Relaxed surfaces of AgTe3 (R-3m)

Miller indices refer to the conventional cell with roughly a = 4.3 Å, c = 20.5 Å. A slab's termination, or an adsorbate's site, needn't be the most stable one. Unless it was free, the lattice is the bulk crystal's, which may come from another functional.

A (10-14) slab (5 Ag and 15 Te atoms), relaxed in r2SCAN+rVV10 with the first 4 atoms held:
20
Lattice="4.2741 0 0 0 8.5666 0 0 0 26.74" pbc="T T F"
Te 0 0.16 13.251
Ag 2.137 2.132 13.37
Te 2.137 6.416 13.37
Te 0 4.105 13.489
Te 2.137 1.863 7.002
Te 0 4.146 7.288
Ag 2.137 6.182 7.432
Te 0 8.336 7.416
Te 0 4.129 10.3
Te 2.137 6.453 10.284
Ag 0 8.496 10.273
Te 2.137 1.957 10.583
Te 2.137 2.308 16.157
Te 0 0.136 16.44
Ag 0 4.336 16.467
Te 2.137 6.378 16.456
Te 0 4.496 19.324
Ag 2.137 6.649 19.308
Te 0 0.119 19.452
Te 2.137 2.402 19.738

A (11-26) slab (7 Ag and 21 Te atoms), relaxed in r2SCAN+rVV10 with the first 10 atoms held:
28
Lattice="7.4029 0 0 2.4676 8.2035 0 0 0 26.9532" pbc="T T F"
Ag 2.468 3.75 11.653
Te 3.701 7.852 11.653
Te 4.935 5.068 12.457
Te 3.701 1.319 12.672
Ag 6.169 2.636 13.477
Te 7.403 6.738 13.477
Te 1.234 3.954 14.281
Te 7.403 0.205 14.496
Ag 2.468 1.523 15.301
Te 3.701 5.625 15.301
Te 7.764 4.791 7.249
Te 1.541 2.317 7.62
Ag 2.523 6.164 8.158
Te 4.824 7.374 8.978
Te 3.69 3.364 9.072
Te 5.197 0.896 9.546
Ag 6.269 4.999 9.69
Te 8.678 6.333 10.781
Te 7.2 2.496 10.871
Te 5.139 2.777 16.082
Te 6.127 7.144 16.172
Ag 6.069 0.274 17.263
Te 7.141 4.376 17.407
Te 1.245 1.909 17.881
Te 2.579 6.102 17.975
Ag 4.88 7.312 18.796
Te 3.394 2.956 19.333
Te 4.574 0.482 19.704

A (10-17) slab (14 Ag and 42 Te atoms), relaxed in r2SCAN+rVV10 with the first 26 atoms held:
56
Lattice="8.5482 0 0 -2.137 11.1186 0 0 0 30.7174" pbc="T T F"
Te 2.137 1.246 11.862
Te 6.411 1.246 11.862
Te 2.137 10.174 12.605
Te 6.411 10.174 12.605
Ag 0 8.243 13.028
Ag 4.274 8.243 13.028
Te 2.137 6.313 13.45
Te 6.411 6.313 13.45
Te 0 4.122 14.193
Te 4.274 4.122 14.193
Te 2.137 1.931 14.936
Te 6.411 1.931 14.936
Ag 0 0 15.359
Ag 4.274 0 15.359
Te 0 9.188 15.781
Te 4.274 9.188 15.781
Te 2.137 6.997 16.524
Te 6.411 6.997 16.524
Te 0 4.806 17.268
Te 4.274 4.806 17.268
Ag 2.137 2.875 17.69
Ag 6.411 2.875 17.69
Te 0 0.945 18.112
Te 4.274 0.945 18.112
Te 0 9.872 18.855
Te 4.274 9.872 18.855
Te 0.556 3.981 6.409
Te 6.64 4.128 7.907
Te 2.769 4.693 7.87
Ag 4.235 2.437 8.446
Ag -0.056 2.153 8.493
Te 6.174 0.442 8.882
Te 2.05 0.461 8.963
Te 2.501 9.198 9.115
Te 6.731 9.276 9.184
Te -0.064 7.37 10.319
Te 4.311 7.403 10.275
Ag 6.541 5.36 10.529
Ag 2.213 5.383 10.591
Te 0.187 3.425 11.22
Te 4.506 3.516 11.223
Te 6.179 7.603 19.495
Te 1.95 7.694 19.498
Ag -0.076 5.736 20.126
Ag 4.144 5.758 20.189
Te 2.201 3.749 20.398
Te 6.374 3.716 20.443
Te 3.954 1.842 21.534
Te -0.364 1.921 21.603
Te 0.087 10.658 21.755
Te 4.512 10.676 21.835
Ag 2.193 8.966 22.225
Ag 6.45 8.681 22.271
Te -0.632 6.426 22.847
Te 4.045 6.99 22.811
Te 1.581 7.138 24.308

A (02-21) slab (14 Ag and 42 Te atoms), relaxed in r2SCAN+rVV10 with the first 22 atoms held:
56
Lattice="8.5482 0 0 -2.137 14.0585 0 0 0 27.3051" pbc="T T F"
Te 0 1.105 11.33
Te 4.274 1.105 11.33
Ag 0 6.542 11.809
Ag 4.274 6.542 11.809
Te 0 11.979 12.288
Te 4.274 11.979 12.288
Te 2.137 2.946 12.731
Te 6.411 2.946 12.731
Te 2.137 7.972 13.174
Te 6.411 7.972 13.174
Ag 2.137 13.409 13.653
Ag 6.411 13.409 13.653
Te 0 4.788 14.132
Te 4.274 4.788 14.132
Te 0 9.813 14.574
Te 4.274 9.813 14.574
Te 2.137 0.78 15.017
Te 6.411 0.78 15.017
Ag 2.137 6.217 15.496
Ag 6.411 6.217 15.496
Te 2.137 11.654 15.975
Te 6.411 11.654 15.975
Te -0.196 8.098 6.966
Te -0.032 10.81 6.991
Te 6.42 1.532 7.784
Te 2.123 1.58 7.774
Te 4.315 3.219 8.615
Te 6.464 11.877 8.598
Te 0.052 3.442 8.842
Te 2.387 12.192 8.82
Ag 1.448 7.611 9.141
Ag 7.17 7.52 9.372
Te 4.266 8.373 9.614
Ag 0.017 13.665 9.829
Ag 4.334 13.773 9.985
Te 6.409 5.01 10.336
Te 2.071 5.149 10.277
Te 2.073 10.057 10.642
Te 6.583 9.964 10.768
Te -0.172 2.795 16.538
Te 4.338 2.702 16.663
Te 4.341 7.61 17.028
Te 0.002 7.749 16.969
Ag -0.06 13.044 17.321
Ag 4.257 13.152 17.476
Te 2.145 4.386 17.691
Ag -0.759 5.239 17.933
Ag 4.963 5.148 18.164
Te 4.024 0.567 18.486
Te 6.359 9.317 18.464
Te -0.053 0.882 18.707
Te 2.096 9.54 18.69
Te -0.009 11.228 19.521
Te 4.288 11.179 19.531
Te 6.443 1.949 20.314
Te 6.607 4.661 20.339

A (01-12) slab (10 Ag and 30 Te atoms), relaxed in r2SCAN+rVV10 with the first 20 atoms held:
40
Lattice="7.4242 0 0 0 8.5482 0 0 0 31.8551" pbc="T T F"
Te 0.021 0 12.505
Ag 3.733 2.137 12.505
Te 0.021 4.274 12.505
Ag 3.733 6.411 12.505
Te 4.779 0 14.182
Te 4.779 4.274 14.182
Te 1.457 2.137 14.319
Te 1.457 6.411 14.319
Ag 2.503 0 15.996
Te 6.215 2.137 15.996
Ag 2.503 4.274 15.996
Te 6.215 6.411 15.996
Te 3.549 2.137 17.673
Te 3.549 6.411 17.673
Te 0.227 0 17.81
Te 0.227 4.274 17.81
Te 4.985 0 19.487
Ag 1.273 2.137 19.487
Te 4.985 4.274 19.487
Ag 1.273 6.411 19.487
Te 0.298 8.532 7.271
Te 3.96 2.099 7.562
Te 3.954 6.41 7.56
Te 1.389 6.336 8.645
Te 1.406 2.145 8.671
Ag 5.101 8.529 8.989
Ag 4.862 4.254 9.077
Te 6.024 6.331 10.638
Te 6.043 2.18 10.664
Te 2.51 4.283 11.016
Te 2.599 8.543 11.109
Te 6.198 2.168 21.096
Te 2.392 4.139 21.12
Te 2.45 8.336 21.159
Te 6.465 6.714 22.128
Ag 7.338 4.282 22.961
Ag 0.318 0.362 23.104
Te 3.944 7.107 23.226
Te 3.56 2.76 23.28
Te 1.117 2.463 24.596

A (10-11) slab (8 Ag and 24 Te atoms), relaxed in r2SCAN+rVV10 with the first 14 atoms held:
32
Lattice="7.4242 0 0 2.4606 8.1864 0 0 0 28.9812" pbc="T T F"
Te 6.378 0.314 11.721
Te 7.609 4.408 11.721
Ag 1.23 1.862 12.668
Ag 2.461 5.955 12.668
Te 3.507 3.409 13.615
Te 4.737 7.502 13.615
Te 4.942 0.746 14.491
Te 6.173 4.839 14.491
Te 7.609 2.176 15.366
Te 8.839 6.269 15.366
Ag 2.461 3.723 16.313
Ag 3.691 7.817 16.313
Te 3.507 1.178 17.26
Te 4.737 5.271 17.26
Te 3.947 6.205 7.212
Te 6.578 6.719 7.946
Te 6.176 2.153 8.111
Ag 7.753 4.291 8.756
Ag 2.405 8.002 8.93
Te 2.772 5.247 9.613
Te 2.378 1.371 10.072
Te 4.925 2.712 10.562
Te 5.846 7.01 10.791
Te 7.73 6.762 18.19
Te 6.191 2.873 18.419
Te 1.313 4.214 18.909
Te 0.918 0.338 19.369
Ag 3.746 5.77 20.052
Ag 3.362 1.294 20.225
Te 4.939 3.432 20.871
Te 6.997 7.053 21.035
Te 9.629 7.567 21.77
